Relaxed structures from a DFT study of the reaction H* + H* → H2(g) (recombinative desorption) at neighbouring atoms of two dimers in one row (Si-H and Si-H) on H-covered Si(001)-2×1, with one C atom as the first atom's partner in its dimer

They can include metastable forms and reference structures, such as a clean host or a free molecule. Learned potentials proposed many of the starting structures, and made any amorphous part.

A slab (CH48Si111), relaxed in r2SCAN+rVV10 with the first 64 atoms held:
160
Lattice="15.3748 0 0 0 15.3748 0 0 0 25" pbc="T T F"
H 1.922 0.789 6
H 5.766 0.789 6
H 9.609 0.789 6
H 13.453 0.789 6
H 1.922 3.055 6
H 5.766 3.055 6
H 9.609 3.055 6
H 13.453 3.055 6
H 1.922 4.633 6
H 5.766 4.633 6
H 9.609 4.633 6
H 13.453 4.633 6
H 1.922 6.899 6
H 5.766 6.899 6
H 9.609 6.899 6
H 13.453 6.899 6
H 1.922 8.476 6
H 5.766 8.476 6
H 9.609 8.476 6
H 13.453 8.476 6
H 1.922 10.742 6
H 5.766 10.742 6
H 9.609 10.742 6
H 13.453 10.742 6
H 1.922 12.32 6
H 5.766 12.32 6
H 9.609 12.32 6
H 13.453 12.32 6
H 1.922 14.586 6
H 5.766 14.586 6
H 9.609 14.586 6
H 13.453 14.586 6
Si 1.922 1.922 6.968
Si 5.766 1.922 6.968
Si 9.609 1.922 6.968
Si 13.453 1.922 6.968
Si 1.922 5.766 6.968
Si 5.766 5.766 6.968
Si 9.609 5.766 6.968
Si 13.453 5.766 6.968
Si 1.922 9.609 6.968
Si 5.766 9.609 6.968
Si 9.609 9.609 6.968
Si 13.453 9.609 6.968
Si 1.922 13.453 6.968
Si 5.766 13.453 6.968
Si 9.609 13.453 6.968
Si 13.453 13.453 6.968
Si 0 1.922 8.327
Si 3.844 1.922 8.327
Si 7.687 1.922 8.327
Si 11.531 1.922 8.327
Si 0 5.766 8.327
Si 3.844 5.766 8.327
Si 7.687 5.766 8.327
Si 11.531 5.766 8.327
Si 0 9.609 8.327
Si 3.844 9.609 8.327
Si 7.687 9.609 8.327
Si 11.531 9.609 8.327
Si 0 13.453 8.327
Si 3.844 13.453 8.327
Si 7.687 13.453 8.327
Si 11.531 13.453 8.327
Si 3.881 0 9.687
Si 7.663 0 9.693
Si 11.565 0 9.687
Si 15.34 0 9.688
Si 3.881 3.847 9.691
Si 7.651 3.842 9.682
Si 11.575 3.842 9.678
Si 15.332 3.85 9.696
Si 3.871 7.687 9.683
Si 7.634 7.687 9.663
Si 11.567 7.687 9.674
Si 15.349 7.687 9.674
Si 3.881 11.528 9.691
Si 7.651 11.532 9.683
Si 11.575 11.533 9.678
Si 15.332 11.524 9.696
Si 9.617 3.819 10.933
Si 9.589 7.687 10.907
Si 9.618 11.556 10.933
Si 1.924 0 10.959
Si 9.62 0 10.977
Si 1.92 3.847 10.961
Si 1.92 7.687 10.959
Si 1.92 11.528 10.961
Si 5.772 0 11.133
Si 13.449 0 11.134
Si 5.774 3.853 11.142
Si 5.76 7.687 11.12
Si 13.465 7.687 11.104
Si 5.774 11.521 11.142
Si 13.437 3.867 11.153
Si 13.437 11.508 11.153
Si 9.597 5.756 12.197
Si 9.597 9.619 12.197
Si 1.924 1.923 12.274
Si 9.62 1.928 12.289
Si 1.917 5.768 12.279
Si 1.917 9.606 12.278
Si 9.62 13.447 12.289
Si 1.924 13.452 12.274
Si 5.774 1.925 12.537
Si 13.449 1.931 12.533
Si 5.782 5.789 12.543
Si 5.783 9.585 12.543
Si 5.774 13.449 12.538
Si 13.449 13.444 12.533
Si 13.413 5.815 12.553
Si 13.413 9.56 12.553
Si 11.326 6.004 13.741
Si 11.326 9.371 13.741
Si 0.11 1.924 13.766
Si 3.736 1.924 13.77
Si 7.808 1.932 13.782
Si 11.429 1.983 13.789
Si 0.095 5.776 13.769
Si 3.736 5.771 13.77
Si 7.848 5.79 13.75
Si 0.095 9.599 13.769
Si 3.737 9.603 13.771
Si 7.849 9.585 13.75
Si 7.808 13.443 13.782
Si 11.429 13.392 13.789
Si 0.11 13.451 13.766
Si 3.736 13.451 13.77
C 10.781 7.687 14.584
Si 8.814 7.687 14.813
Si 0.716 0 14.985
Si 3.125 0 14.987
Si 8.42 0 14.991
Si 10.83 0 14.99
Si 0.712 3.85 14.983
Si 3.122 3.848 14.986
Si 8.422 3.873 14.98
Si 10.824 3.99 14.967
Si 0.721 7.687 14.995
Si 3.126 7.687 14.996
Si 10.824 11.385 14.967
Si 0.712 11.525 14.983
Si 3.122 11.527 14.986
Si 8.421 11.502 14.98
H 11.172 7.687 15.611
H 8.573 7.687 16.286
H 0.181 0 16.379
H 3.658 0 16.382
H 7.891 0 16.387
H 11.348 0 16.39
H 0.181 3.844 16.378
H 3.652 3.848 16.382
H 7.882 3.899 16.372
H 11.352 3.97 16.366
H 0.183 7.687 16.389
H 3.665 7.688 16.388
H 11.352 11.405 16.366
H 0.181 11.529 16.378
H 3.652 11.527 16.382
H 7.882 11.475 16.372

A slab (CH46Si111), relaxed in r2SCAN+rVV10 with the first 64 atoms held:
158
Lattice="15.3748 0 0 0 15.3748 0 0 0 25" pbc="T T F"
H 1.922 0.789 6
H 5.766 0.789 6
H 9.609 0.789 6
H 13.453 0.789 6
H 1.922 3.055 6
H 5.766 3.055 6
H 9.609 3.055 6
H 13.453 3.055 6
H 1.922 4.633 6
H 5.766 4.633 6
H 9.609 4.633 6
H 13.453 4.633 6
H 1.922 6.899 6
H 5.766 6.899 6
H 9.609 6.899 6
H 13.453 6.899 6
H 1.922 8.476 6
H 5.766 8.476 6
H 9.609 8.476 6
H 13.453 8.476 6
H 1.922 10.742 6
H 5.766 10.742 6
H 9.609 10.742 6
H 13.453 10.742 6
H 1.922 12.32 6
H 5.766 12.32 6
H 9.609 12.32 6
H 13.453 12.32 6
H 1.922 14.586 6
H 5.766 14.586 6
H 9.609 14.586 6
H 13.453 14.586 6
Si 1.922 1.922 6.968
Si 5.766 1.922 6.968
Si 9.609 1.922 6.968
Si 13.453 1.922 6.968
Si 1.922 5.766 6.968
Si 5.766 5.766 6.968
Si 9.609 5.766 6.968
Si 13.453 5.766 6.968
Si 1.922 9.609 6.968
Si 5.766 9.609 6.968
Si 9.609 9.609 6.968
Si 13.453 9.609 6.968
Si 1.922 13.453 6.968
Si 5.766 13.453 6.968
Si 9.609 13.453 6.968
Si 13.453 13.453 6.968
Si 0 1.922 8.327
Si 3.844 1.922 8.327
Si 7.687 1.922 8.327
Si 11.531 1.922 8.327
Si 0 5.766 8.327
Si 3.844 5.766 8.327
Si 7.687 5.766 8.327
Si 11.531 5.766 8.327
Si 0 9.609 8.327
Si 3.844 9.609 8.327
Si 7.687 9.609 8.327
Si 11.531 9.609 8.327
Si 0 13.453 8.327
Si 3.844 13.453 8.327
Si 7.687 13.453 8.327
Si 11.531 13.453 8.327
Si 3.88 0 9.686
Si 7.665 0 9.693
Si 11.567 0 9.685
Si 15.341 0 9.687
Si 3.88 3.846 9.69
Si 7.652 3.842 9.682
Si 11.576 3.842 9.677
Si 15.333 3.85 9.694
Si 3.872 7.688 9.683
Si 7.635 7.688 9.664
Si 11.566 7.688 9.675
Si 15.349 7.687 9.673
Si 3.879 11.528 9.691
Si 7.651 11.532 9.685
Si 11.569 11.532 9.683
Si 15.33 11.525 9.695
Si 9.62 3.816 10.931
Si 9.589 7.689 10.911
Si 9.612 11.552 10.945
Si 1.924 0 10.958
Si 9.622 0 10.974
Si 1.92 3.847 10.96
Si 1.92 7.687 10.959
Si 1.918 11.529 10.96
Si 5.771 0.002 11.131
Si 13.45 0 11.133
Si 5.773 3.851 11.139
Si 5.761 7.689 11.12
Si 13.466 7.687 11.103
Si 5.771 11.523 11.141
Si 13.44 3.865 11.15
Si 13.436 11.509 11.153
Si 9.602 5.756 12.195
Si 9.597 9.614 12.219
Si 1.924 1.923 12.274
Si 9.622 1.927 12.286
Si 1.917 5.768 12.278
Si 1.914 9.607 12.278
Si 9.623 13.448 12.291
Si 1.923 13.452 12.274
Si 5.774 1.925 12.537
Si 13.45 1.931 12.532
Si 5.777 5.787 12.538
Si 13.416 5.812 12.549
Si 5.773 9.589 12.543
Si 13.449 13.446 12.533
Si 5.769 13.452 12.534
Si 13.416 9.56 12.552
Si 7.842 5.778 13.739
Si 11.332 5.997 13.737
Si 11.337 9.371 13.748
Si 0.11 1.924 13.766
Si 3.736 1.924 13.77
Si 7.809 1.933 13.778
Si 11.43 1.981 13.788
Si 0.096 5.775 13.769
Si 3.735 5.771 13.771
Si 0.095 9.599 13.77
Si 3.731 9.605 13.772
Si 7.824 9.596 13.771
Si 11.431 13.395 13.791
Si 0.109 13.452 13.766
Si 3.734 13.452 13.77
Si 7.799 13.455 13.775
C 10.79 7.683 14.581
Si 8.813 7.683 14.747
Si 8.435 11.518 14.941
Si 0.716 0 14.985
Si 3.124 0.001 14.988
Si 8.418 0.004 14.991
Si 10.828 0.001 14.991
Si 0.712 3.849 14.983
Si 3.122 3.847 14.986
Si 8.424 3.87 14.978
Si 10.826 3.988 14.965
Si 0.72 7.687 14.995
Si 3.125 7.687 14.996
Si 10.829 11.386 14.967
Si 0.711 11.526 14.983
Si 3.121 11.529 14.987
H 11.171 7.677 15.611
H 0.18 0 16.379
H 3.658 0.001 16.382
H 7.887 0.004 16.386
H 11.346 0.004 16.392
H 0.181 3.844 16.378
H 3.652 3.848 16.382
H 7.881 3.9 16.369
H 11.353 3.969 16.364
H 0.183 7.686 16.389
H 3.664 7.688 16.389
H 11.355 11.412 16.365
H 0.178 11.531 16.378
H 3.651 11.528 16.383
